Relaxed surfaces of SrHf2N3 (P-3m1)

Miller indices refer to the conventional cell with roughly a = 3.3 Å, c = 8.5 Å. A slab's termination, or an adsorbate's site, needn't be the most stable one. Unless it was free, the lattice is the bulk crystal's, which may come from another functional.

A (01-12) slab (10 Hf, 15 N and 5 Sr atoms), relaxed in r2SCAN:
30
Lattice="3.2807 0 0 0 10.2583 0 0 0 25.2932" pbc="T T F"
Sr 0 10.176 7.651
N 1.64 2.092 7.785
Hf 0 3.453 8.013
N 1.64 5.149 8.017
N 1.64 8.154 8.1
Hf 0 6.718 8.18
N 0 3.572 10.081
Sr 1.64 1.497 10.282
Hf 1.64 5.045 10.315
N 0 6.681 10.275
Hf 1.64 8.379 10.349
N 0 9.792 10.416
N 1.64 5.174 12.468
Sr 0 3.148 12.647
Hf 0 6.651 12.59
N 1.64 8.277 12.647
Hf 0 9.902 12.703
N 1.64 1.121 12.825
N 0 6.761 14.878
Hf 1.64 8.175 14.944
Hf 1.64 1.251 14.978
Sr 1.64 4.798 15.011
N 0 9.872 15.018
N 0 2.723 15.212
Hf 0 9.835 17.113
N 1.64 8.399 17.193
N 1.64 1.146 17.276
Hf 0 2.842 17.28
N 1.64 4.203 17.508
Sr 0 6.377 17.642

A (01-12) slab with Sr2 beyond the crystal's formula (20 Hf, 30 N and 12 Sr atoms), relaxed in r2SCAN:
62
Lattice="3.2807 0 0 0 20.5167 0 0 0 27.6586" pbc="T T F"
Sr 0 0.423 6.726
Sr 0 9.764 7.318
N 1.64 2.11 7.556
Hf 0 3.5 7.971
N 1.64 5.07 7.993
N 1.64 8.039 8.007
Hf 0 6.584 8.146
Sr 1.64 11.96 9.932
Sr 1.64 1.335 10.111
N 0 3.467 10.054
N 0 6.629 10.237
Hf 1.64 8.385 10.214
N 0 14.057 10.172
Hf 1.64 4.958 10.28
N 0 9.78 10.267
Hf 1.64 15.381 10.437
N 0 17.04 10.525
Hf 1.64 18.566 10.633
N 0 19.977 10.68
N 1.64 5.144 12.436
Hf 0 6.617 12.504
N 1.64 8.279 12.504
Hf 0 9.935 12.505
N 1.64 15.44 12.525
Sr 0 3.078 12.646
N 1.64 11.381 12.65
Sr 0 13.379 12.596
Hf 0 16.904 12.796
N 1.64 18.519 12.792
Hf 0 20.189 12.846
N 1.64 1.088 12.937
N 0 6.781 14.722
Hf 1.64 8.196 14.813
N 0 9.867 14.866
Hf 1.64 11.481 14.862
Sr 1.64 4.791 15.012
N 0 17.004 15.009
N 0 12.946 15.133
Sr 1.64 15.006 15.063
Hf 1.64 1.252 15.155
N 0 2.724 15.223
Hf 1.64 18.45 15.154
N 0 20.107 15.154
N 1.64 8.409 16.979
Hf 0 9.82 17.026
N 1.64 11.345 17.134
Hf 0 13.005 17.222
N 1.64 1.24 17.421
Hf 0 2.911 17.378
N 1.64 18.605 17.392
Hf 0 20.001 17.444
Sr 0 6.534 17.548
N 1.64 14.328 17.486
N 1.64 4.402 17.604
Sr 0 16.425 17.726
Hf 1.64 1.284 19.513
N 0 2.799 19.666
Hf 1.64 4.369 19.688
N 0 20.346 19.651
N 0 5.759 20.103
Sr 1.64 18.621 20.34
Sr 1.64 7.446 20.932

A (01-12) slab with NSr beyond the crystal's formula (18 Hf, 28 N and 10 Sr atoms), relaxed in r2SCAN:
56
Lattice="3.2807 0 0 0 20.5167 0 0 0 27.2273" pbc="T T F"
Sr 0 20.006 7.064
N 1.64 18.389 7.833
N 1.64 15.53 7.944
Hf 0 16.768 7.941
Sr 1.64 1.724 9.703
Sr 1.64 11.624 9.814
Hf 1.64 14.976 9.931
N 0 3.817 9.964
N 0 13.652 10.028
N 0 16.916 10.019
Hf 1.64 18.68 9.957
N 0 20.053 10.054
Hf 1.64 5.144 10.237
N 0 6.802 10.305
N 0 9.756 10.394
Hf 1.64 8.317 10.5
N 1.64 15.443 12.166
Hf 0 16.843 12.218
N 1.64 5.191 12.319
N 1.64 18.521 12.266
Hf 0 20.201 12.294
N 1.64 1.132 12.404
Sr 0 3.123 12.381
Sr 0 13.326 12.478
Hf 0 6.663 12.602
N 1.64 8.277 12.608
Hf 0 9.954 12.656
N 1.64 11.36 12.74
N 0 17.026 14.487
Hf 1.64 1.206 14.625
Hf 1.64 18.432 14.572
N 0 20.109 14.619
Sr 1.64 15.06 14.749
Sr 1.64 4.746 14.846
N 0 6.737 14.823
N 0 2.678 14.908
Hf 1.64 8.185 14.933
N 0 9.864 14.961
Hf 1.64 11.543 15.009
N 0 12.943 15.061
Hf 0 20.068 16.727
N 1.64 18.629 16.834
N 1.64 1.067 16.922
Hf 0 2.724 16.991
N 1.64 8.333 17.173
N 1.64 11.469 17.208
N 1.64 14.733 17.199
N 1.64 4.051 17.263
Hf 0 9.706 17.27
Hf 0 13.41 17.296
Sr 0 16.761 17.414
Sr 0 6.145 17.524
Hf 1.64 11.618 19.287
N 0 12.856 19.283
N 0 9.996 19.394
Sr 1.64 8.38 20.163
